Relaxed structures from a DFT study of PF2 adsorbed on Si-terminated PtSi(011) (axes b < a < c)

They can include metastable forms and reference structures, such as a clean host or a free molecule. Learned potentials proposed many of the starting structures, and made any amorphous part.

A slab (F2PPt48Si48), relaxed in rev-vdW-DF2 with the first 48 atoms held:
99
Lattice="13.2958 0 0 -5.9615 11.8844 0 0 0 25" pbc="T T F"
Si 6.135 1.099 6
Si 12.101 1.52 6
Si 1.321 4.07 6
Si 7.286 4.491 6
Si -3.494 7.041 6
Si 2.472 7.462 6
Si 4.988 10.012 6
Si -2.342 10.433 6
Pt 3.877 0.831 6.859
Pt 8.06 2.352 6.859
Pt -0.938 3.802 6.859
Pt 3.245 5.323 6.859
Pt 7.544 6.773 6.859
Pt -1.569 8.294 6.859
Pt 2.729 9.744 6.859
Pt 6.912 11.265 6.859
Pt 10.164 0.376 7.21
Pt 1.167 1.826 7.21
Pt 5.35 3.347 7.21
Pt 9.648 4.797 7.21
Pt 0.535 6.318 7.21
Pt 4.834 7.768 7.21
Pt -4.279 9.289 7.21
Pt 0.019 10.739 7.21
Si 7.906 0.108 8.069
Si 10.422 2.658 8.069
Si 3.091 3.079 8.069
Si 5.607 5.629 8.069
Si -1.723 6.051 8.069
Si 0.793 8.601 8.069
Si 6.758 9.022 8.069
Si -4.021 11.572 8.069
Si 4.608 0.151 9.099
Si 7.124 2.701 9.099
Si -0.206 3.122 9.099
Si 2.31 5.672 9.099
Si 8.275 6.093 9.099
Si -2.505 8.643 9.099
Si 3.461 9.065 9.099
Si 5.977 11.615 9.099
Pt 0.567 0.984 9.958
Pt 4.866 2.433 9.958
Pt 9.049 3.955 9.958
Pt 0.051 5.405 9.958
Pt 4.234 6.926 9.958
Pt 8.533 8.376 9.958
Pt -0.58 9.897 9.958
Pt 3.719 11.347 9.958
Pt -2.687 6.437 10.244
Pt 6.953 0.471 10.262
Pt 11.161 1.962 10.27
Pt 2.145 3.44 10.257
Pt 6.359 4.934 10.26
Pt 1.54 7.9 10.29
Pt 5.806 9.391 10.267
Pt -3.268 10.88 10.267
Si -1.939 4.276 11.038
Si 2.858 1.295 11.113
Si 4.129 4.61 11.124
Si 6.5 7.245 11.11
Si -0.686 7.585 11.132
Si 1.697 10.214 11.128
Si 7.797 10.55 11.126
Si 8.928 1.635 11.159
Si -0.426 1.182 12.261
Si 5.563 1.658 12.301
Si 8.014 4.203 12.29
Si 0.743 4.602 12.277
Si 3.196 7.168 12.307
Si 9.182 7.618 12.267
Si -1.56 10.143 12.295
Si 4.364 10.565 12.295
Pt 10.005 5.427 12.904
Pt 1.567 2.405 13.016
Pt 5.185 8.382 13.039
Pt -3.898 9.9 13.05
Pt 10.518 0.958 13.085
Pt -1.205 3.354 13.084
Pt 5.716 3.956 13.068
Pt 0.416 11.374 13.052
Pt 3.597 0.421 13.196
Pt 3.026 4.87 13.21
Pt 7.214 6.387 13.189
Pt 0.882 6.866 13.163
Pt -1.781 7.865 13.212
Pt 2.406 9.331 13.215
Pt 6.684 10.812 13.208
Pt 7.87 1.958 13.303
Si 9.881 3.229 14.114
Si -1.134 5.617 14.102
Si 1.306 0.168 14.15
Si 3.812 2.707 14.167
Si 4.946 6.134 14.172
Si 7.474 8.661 14.159
Si 0.136 9.104 14.184
Si 2.665 11.623 14.181
P 10.855 4.578 15.753
F 9.904 5.492 16.663
F -1.698 3.846 16.97

A slab (F2PPt48Si48), relaxed in rev-vdW-DF2 with the first 48 atoms held:
99
Lattice="13.2958 0 0 -5.9615 11.8844 0 0 0 25" pbc="T T F"
Si 6.135 1.099 6
Si 12.101 1.52 6
Si 1.321 4.07 6
Si 7.286 4.491 6
Si -3.494 7.041 6
Si 2.472 7.462 6
Si 4.988 10.012 6
Si -2.342 10.433 6
Pt 3.877 0.831 6.859
Pt 8.06 2.352 6.859
Pt -0.938 3.802 6.859
Pt 3.245 5.323 6.859
Pt 7.544 6.773 6.859
Pt -1.569 8.294 6.859
Pt 2.729 9.744 6.859
Pt 6.912 11.265 6.859
Pt 10.164 0.376 7.21
Pt 1.167 1.826 7.21
Pt 5.35 3.347 7.21
Pt 9.648 4.797 7.21
Pt 0.535 6.318 7.21
Pt 4.834 7.768 7.21
Pt -4.279 9.289 7.21
Pt 0.019 10.739 7.21
Si 7.906 0.108 8.069
Si 10.422 2.658 8.069
Si 3.091 3.079 8.069
Si 5.607 5.629 8.069
Si -1.723 6.051 8.069
Si 0.793 8.601 8.069
Si 6.758 9.022 8.069
Si -4.021 11.572 8.069
Si 4.608 0.151 9.099
Si 7.124 2.701 9.099
Si -0.206 3.122 9.099
Si 2.31 5.672 9.099
Si 8.275 6.093 9.099
Si -2.505 8.643 9.099
Si 3.461 9.065 9.099
Si 5.977 11.615 9.099
Pt 0.567 0.984 9.958
Pt 4.866 2.433 9.958
Pt 9.049 3.955 9.958
Pt 0.051 5.405 9.958
Pt 4.234 6.926 9.958
Pt 8.533 8.376 9.958
Pt -0.58 9.897 9.958
Pt 3.719 11.347 9.958
Pt -2.686 6.437 10.245
Pt 6.954 0.472 10.263
Pt 11.161 1.963 10.27
Pt 2.145 3.44 10.257
Pt 6.359 4.934 10.26
Pt 1.541 7.9 10.29
Pt 5.806 9.392 10.267
Pt -3.268 10.881 10.267
Si -1.94 4.276 11.037
Si 2.858 1.296 11.114
Si 4.129 4.61 11.125
Si 6.5 7.246 11.11
Si -0.685 7.585 11.133
Si 1.697 10.214 11.129
Si 7.798 10.55 11.126
Si 8.929 1.635 11.161
Si -0.425 1.18 12.262
Si 5.563 1.657 12.302
Si 8.012 4.202 12.29
Si 0.741 4.601 12.278
Si 3.195 7.167 12.308
Si 9.182 7.617 12.267
Si -1.56 10.143 12.295
Si 4.364 10.564 12.296
Pt 10.005 5.425 12.903
Pt 1.567 2.404 13.017
Pt 5.185 8.381 13.038
Pt 10.519 0.957 13.087
Pt -1.205 3.351 13.082
Pt 5.714 3.956 13.068
Pt -3.898 9.899 13.05
Pt 0.416 11.373 13.053
Pt 3.597 0.42 13.196
Pt 3.025 4.87 13.21
Pt 7.213 6.387 13.187
Pt 0.88 6.865 13.164
Pt -1.781 7.866 13.213
Pt 2.405 9.33 13.215
Pt 6.685 10.81 13.208
Pt 7.87 1.957 13.304
Si 9.88 3.231 14.113
Si -1.135 5.617 14.102
Si 1.307 0.167 14.151
Si 3.812 2.707 14.168
Si 4.946 6.134 14.173
Si 7.474 8.66 14.161
Si 0.137 9.104 14.186
Si 2.665 11.622 14.182
P 10.887 4.546 15.754
F 9.964 5.43 16.72
F -1.633 3.768 16.92

A slab (F2PPt48Si48), relaxed in rev-vdW-DF2 with the first 48 atoms held:
99
Lattice="13.2958 0 0 -5.9615 11.8844 0 0 0 25" pbc="T T F"
Si 6.135 1.099 6
Si 12.101 1.52 6
Si 1.321 4.07 6
Si 7.286 4.491 6
Si -3.494 7.041 6
Si 2.472 7.462 6
Si 4.988 10.012 6
Si -2.342 10.433 6
Pt 3.877 0.831 6.859
Pt 8.06 2.352 6.859
Pt -0.938 3.802 6.859
Pt 3.245 5.323 6.859
Pt 7.544 6.773 6.859
Pt -1.569 8.294 6.859
Pt 2.729 9.744 6.859
Pt 6.912 11.265 6.859
Pt 10.164 0.376 7.21
Pt 1.167 1.826 7.21
Pt 5.35 3.347 7.21
Pt 9.648 4.797 7.21
Pt 0.535 6.318 7.21
Pt 4.834 7.768 7.21
Pt -4.279 9.289 7.21
Pt 0.019 10.739 7.21
Si 7.906 0.108 8.069
Si 10.422 2.658 8.069
Si 3.091 3.079 8.069
Si 5.607 5.629 8.069
Si -1.723 6.051 8.069
Si 0.793 8.601 8.069
Si 6.758 9.022 8.069
Si -4.021 11.572 8.069
Si 4.608 0.151 9.099
Si 7.124 2.701 9.099
Si -0.206 3.122 9.099
Si 2.31 5.672 9.099
Si 8.275 6.093 9.099
Si -2.505 8.643 9.099
Si 3.461 9.065 9.099
Si 5.977 11.615 9.099
Pt 0.567 0.984 9.958
Pt 4.866 2.433 9.958
Pt 9.049 3.955 9.958
Pt 0.051 5.405 9.958
Pt 4.234 6.926 9.958
Pt 8.533 8.376 9.958
Pt -0.58 9.897 9.958
Pt 3.719 11.347 9.958
Pt 6.942 0.478 10.269
Pt 11.176 1.971 10.268
Pt 2.142 3.443 10.268
Pt 6.362 4.939 10.265
Pt -2.676 6.414 10.265
Pt 1.546 7.911 10.265
Pt 5.808 9.385 10.263
Pt -3.266 10.882 10.265
Si 2.849 1.298 11.12
Si 8.935 1.653 11.109
Si -1.966 4.274 11.124
Si 4.133 4.608 11.119
Si 6.513 7.243 11.12
Si -0.687 7.582 11.122
Si 1.688 10.217 11.099
Si 7.8 10.552 11.124
Si -0.422 1.223 12.283
Si 5.556 1.631 12.286
Si 8.057 4.204 12.287
Si 0.727 4.606 12.291
Si 3.248 7.151 12.281
Si 9.209 7.589 12.291
Si -1.565 10.13 12.294
Si 4.4 10.55 12.285
Pt 10.542 0.98 13.029
Pt 1.562 2.42 13.048
Pt 5.733 3.943 13.043
Pt 0.92 6.913 13.036
Pt -3.895 9.899 13.045
Pt 10.036 5.404 13.052
Pt 5.213 8.37 13.058
Pt 0.41 11.326 13.1
Pt 3.603 0.426 13.198
Pt 7.851 1.92 13.214
Pt -1.229 3.39 13.2
Pt 3.034 4.863 13.202
Pt 7.246 6.37 13.198
Pt -1.782 7.838 13.209
Pt 2.431 9.325 13.167
Pt 6.696 10.817 13.21
Si 9.787 3.143 14.148
Si 2.682 11.638 14.083
Si 1.314 0.171 14.156
Si 3.834 2.714 14.17
Si -0.987 5.684 14.173
Si 4.971 6.104 14.166
Si 7.489 8.66 14.165
Si 0.161 9.069 14.154
P 3.443 11.225 16.266
F 9.316 0.856 16.823
F 2.059 10.673 16.896

A slab (F2PPt48Si48), relaxed in rev-vdW-DF2 with the first 48 atoms held:
99
Lattice="13.2958 0 0 -5.9615 11.8844 0 0 0 25" pbc="T T F"
Si 6.135 1.099 6
Si 12.101 1.52 6
Si 1.321 4.07 6
Si 7.286 4.491 6
Si -3.494 7.041 6
Si 2.472 7.462 6
Si 4.988 10.012 6
Si -2.342 10.433 6
Pt 3.877 0.831 6.859
Pt 8.06 2.352 6.859
Pt -0.938 3.802 6.859
Pt 3.245 5.323 6.859
Pt 7.544 6.773 6.859
Pt -1.569 8.294 6.859
Pt 2.729 9.744 6.859
Pt 6.912 11.265 6.859
Pt 10.164 0.376 7.21
Pt 1.167 1.826 7.21
Pt 5.35 3.347 7.21
Pt 9.648 4.797 7.21
Pt 0.535 6.318 7.21
Pt 4.834 7.768 7.21
Pt -4.279 9.289 7.21
Pt 0.019 10.739 7.21
Si 7.906 0.108 8.069
Si 10.422 2.658 8.069
Si 3.091 3.079 8.069
Si 5.607 5.629 8.069
Si -1.723 6.051 8.069
Si 0.793 8.601 8.069
Si 6.758 9.022 8.069
Si -4.021 11.572 8.069
Si 4.608 0.151 9.099
Si 7.124 2.701 9.099
Si -0.206 3.122 9.099
Si 2.31 5.672 9.099
Si 8.275 6.093 9.099
Si -2.505 8.643 9.099
Si 3.461 9.065 9.099
Si 5.977 11.615 9.099
Pt 0.567 0.984 9.958
Pt 4.866 2.433 9.958
Pt 9.049 3.955 9.958
Pt 0.051 5.405 9.958
Pt 4.234 6.926 9.958
Pt 8.533 8.376 9.958
Pt -0.58 9.897 9.958
Pt 3.719 11.347 9.958
Pt 6.951 0.474 10.264
Pt 11.171 1.971 10.261
Pt 2.139 3.447 10.269
Pt 6.36 4.941 10.266
Pt -2.678 6.418 10.265
Pt 1.544 7.914 10.268
Pt 5.804 9.385 10.264
Pt -3.261 10.875 10.267
Si 2.861 1.3 11.107
Si 8.941 1.641 11.12
Si -1.974 4.275 11.121
Si 4.129 4.615 11.127
Si 6.511 7.243 11.123
Si -0.69 7.585 11.12
Si 1.693 10.217 11.118
Si 7.799 10.547 11.102
Si -0.453 1.237 12.285
Si 5.532 1.66 12.289
Si 8.04 4.206 12.292
Si 0.71 4.628 12.281
Si 3.222 7.172 12.293
Si 9.183 7.599 12.296
Si -1.603 10.15 12.283
Si 4.369 10.565 12.282
Pt 1.538 2.435 13.022
Pt 10.02 5.413 13.047
Pt 0.893 6.936 13.048
Pt 5.196 8.38 13.039
Pt 0.383 11.348 13.04
Pt 10.53 0.986 13.053
Pt 5.716 3.964 13.057
Pt -3.924 9.898 13.096
Pt 3.585 0.443 13.206
Pt 7.831 1.906 13.198
Pt -1.245 3.41 13.204
Pt 3.009 4.878 13.203
Pt 7.232 6.378 13.21
Pt -1.806 7.865 13.198
Pt 2.416 9.348 13.201
Pt 6.68 10.815 13.176
Si 1.297 0.188 14.078
Si 3.798 2.72 14.153
Si 9.769 3.149 14.164
Si -1.01 5.707 14.157
Si 4.95 6.122 14.175
Si 7.465 8.668 14.159
Si 0.136 9.098 14.167
Si 2.656 11.637 14.161
P 1.061 0.701 16.347
F -0.482 1.175 16.366
F -5.118 11.095 16.93

A slab (F2PPt48Si48), relaxed in rev-vdW-DF2 with the first 48 atoms held:
99
Lattice="13.2958 0 0 -5.9615 11.8844 0 0 0 25" pbc="T T F"
Si 6.135 1.099 6
Si 12.101 1.52 6
Si 1.321 4.07 6
Si 7.286 4.491 6
Si -3.494 7.041 6
Si 2.472 7.462 6
Si 4.988 10.012 6
Si -2.342 10.433 6
Pt 3.877 0.831 6.859
Pt 8.06 2.352 6.859
Pt -0.938 3.802 6.859
Pt 3.245 5.323 6.859
Pt 7.544 6.773 6.859
Pt -1.569 8.294 6.859
Pt 2.729 9.744 6.859
Pt 6.912 11.265 6.859
Pt 10.164 0.376 7.21
Pt 1.167 1.826 7.21
Pt 5.35 3.347 7.21
Pt 9.648 4.797 7.21
Pt 0.535 6.318 7.21
Pt 4.834 7.768 7.21
Pt -4.279 9.289 7.21
Pt 0.019 10.739 7.21
Si 7.906 0.108 8.069
Si 10.422 2.658 8.069
Si 3.091 3.079 8.069
Si 5.607 5.629 8.069
Si -1.723 6.051 8.069
Si 0.793 8.601 8.069
Si 6.758 9.022 8.069
Si -4.021 11.572 8.069
Si 4.608 0.151 9.099
Si 7.124 2.701 9.099
Si -0.206 3.122 9.099
Si 2.31 5.672 9.099
Si 8.275 6.093 9.099
Si -2.505 8.643 9.099
Si 3.461 9.065 9.099
Si 5.977 11.615 9.099
Pt 0.567 0.984 9.958
Pt 4.866 2.433 9.958
Pt 9.049 3.955 9.958
Pt 0.051 5.405 9.958
Pt 4.234 6.926 9.958
Pt 8.533 8.376 9.958
Pt -0.58 9.897 9.958
Pt 3.719 11.347 9.958
Pt 1.549 7.924 10.221
Pt 6.953 0.478 10.264
Pt 11.176 1.971 10.262
Pt 2.158 3.443 10.282
Pt 6.346 4.944 10.269
Pt -2.675 6.418 10.292
Pt 5.814 9.383 10.277
Pt -3.264 10.877 10.253
Si 2.875 1.288 11.119
Si 8.948 1.64 11.123
Si -1.987 4.267 11.128
Si 6.532 7.237 11.122
Si -0.704 7.618 11.111
Si 1.709 10.217 11.112
Si 7.815 10.539 11.131
Si 4.114 4.619 11.24
Si 0.765 4.566 12.178
Si -0.415 1.191 12.283
Si 5.559 1.653 12.284
Si 8.084 4.195 12.307
Si 3.302 7.148 12.278
Si 9.27 7.559 12.303
Si -1.544 10.114 12.318
Si 4.425 10.55 12.293
Pt 0.98 6.947 12.862
Pt 10.569 0.981 13.024
Pt 1.564 2.386 13.002
Pt -3.854 9.871 13.04
Pt 0.431 11.342 13.041
Pt 5.716 3.971 13.065
Pt 10.076 5.36 13.106
Pt 5.252 8.35 13.063
Pt 3.618 0.421 13.204
Pt 7.858 1.905 13.207
Pt -1.191 3.384 13.193
Pt 7.303 6.363 13.198
Pt 2.474 9.347 13.181
Pt 6.723 10.784 13.215
Pt -1.703 7.814 13.28
Pt 2.961 4.875 13.519
Si 1.329 0.157 14.148
Si -0.799 5.639 14.101
Si 3.909 2.67 14.242
Si 9.817 3.112 14.178
Si 5.035 6.146 14.2
Si 7.544 8.65 14.202
Si 0.22 9.085 14.154
Si 2.706 11.635 14.176
P 1.302 5.247 15.207
F 1.609 6.492 16.161
F 1.255 4.151 16.377
